Relaxed structures from a DFT study of the aqueous cleavage of the Nb-N bond of NbO(OH)2-NHNbO(OH)2 (a cluster model of the oxidised surface of a nitride of Nb) by HF2⁻; 3 further explicit waters

They can include metastable forms and fragments. Learned potentials proposed many of the starting structures.

The reactants' complex (2 F, 12 H, 1 N, 2 Nb and 9 O atoms, charge -1, singlet), relaxed in B3LYP-D4 in a continuum of water:
26
pbc="F F F"
O -0.421 -3.18 0.249
Nb 0.902 -1.987 -0.025
O 2.157 -3.159 -0.985
O 1.453 -1.484 1.584
N -0.509 -0.485 -0.718
Nb -1.517 0.966 0.678
O -2.127 -0.211 1.793
O -2.982 1.053 -0.593
O -0.362 2.39 -0.912
F 2.063 2 -0.194
F -2.267 -4.193 1.362
O 2.313 -0.407 -0.969
O -1.804 2.647 1.626
O 0.507 1.032 1.561
H 3.069 -2.856 -1.114
H -1.462 -3.751 0.877
H -1.301 -0.983 -1.138
H -2.916 1.617 -1.38
H 0.626 2.363 -0.745
H 1.196 1.475 0.97
H 2.412 -0.422 -1.933
H -0.617 3.324 -0.885
H -1.439 3.489 1.312
H 2.239 0.564 -0.699
H -0.099 0.066 -1.477
H 0.885 0.133 1.756

The products' complex (2 F, 12 H, 1 N, 2 Nb and 9 O atoms, charge -1, singlet), relaxed in B3LYP-D4 in a continuum of water:
26
pbc="F F F"
O -2.621 -0.314 2.663
Nb -1.753 0.095 1.219
O 0.029 0.637 1.796
O -2.284 1.859 0.684
N -0.613 -1.797 0.677
Nb 2.211 0.084 -1.252
O 0.908 -1.004 -1.805
O 1.375 1.59 -0.359
O 3.127 -0.824 -0.031
F 3.354 0.592 -2.732
F -2.825 -0.721 -0.243
O 1.994 -1.11 2.429
O -1.525 -0.071 -2.635
O -0.966 2.468 -1.627
H 0.742 0.037 2.142
H -1.878 2.205 -0.16
H -1.237 -2.591 0.517
H 0.892 1.371 0.484
H 2.484 -1.042 1.569
H -0.092 -1.634 -0.202
H 0.077 -2.078 1.379
H 2.631 -0.848 3.111
H -2.102 -0.36 -1.902
H -0.637 -0.436 -2.391
H -0.081 2.264 -1.247
H -1.21 1.628 -2.084

An intermediate (2 F, 12 H, 1 N, 2 Nb and 9 O atoms, charge -1, singlet), relaxed in B3LYP-D4 in a continuum of water:
26
pbc="F F F"
O 0.176 -0.378 3.249
Nb -0.324 0.489 1.833
O -2.278 0.449 1.852
O 0.041 2.299 2.436
N 1.694 0.463 0.793
Nb 2.016 -0.495 -1.149
O 1.974 -2.135 -0.016
O 3.666 -0.426 -1.689
O 0.876 -1.285 -2.467
F 1.419 1.346 -1.68
F -1.521 -1.667 -1.576
O -0.513 -1.405 0.711
O -2.84 0.535 -1.646
O -0.82 1.54 -0.209
H -2.728 -0.135 2.483
H -0.136 3.042 1.837
H 2.326 0.039 1.479
H 2.636 -2.288 0.676
H -0.084 -1.437 -2.208
H 1.983 1.443 0.725
H -0.979 -1.477 -0.193
H 0.34 -1.897 0.604
H -2.387 -0.355 -1.709
H -2.859 0.883 -2.55
H -1.599 1.219 -0.743
H -0.078 1.633 -0.843

An intermediate (2 F, 12 H, 1 N, 2 Nb and 9 O atoms, charge -1, singlet), relaxed in B3LYP-D4 in a continuum of water:
26
pbc="F F F"
O -1.079 -1.491 0.397
Nb -1.159 0.095 1.22
O -2.872 0.352 2.166
O -0.099 -0.033 2.643
N 0.232 1.393 0.13
Nb 1.018 1.073 -1.947
O 2 2.51 -1.992
O -0.376 -0.915 -2.124
O 2.218 -0.184 -1.174
F -0.798 1.854 -2.342
F 1.117 0.589 -3.847
O 2.264 -1.315 2.754
O -2.471 1.112 -0.443
O 1.581 -2.346 0.273
H -3.7 0.325 1.661
H -1.159 -0.803 -2.684
H -0.17 2.337 0.131
H -0.717 -1.222 -1.244
H 1.999 -1.029 -0.683
H 1.07 1.462 0.714
H 2.25 -1.939 3.496
H 1.393 -0.837 2.799
H -3.086 1.811 -0.171
H -1.981 1.452 -1.23
H 1.913 -2.079 1.164
H 0.613 -2.172 0.331
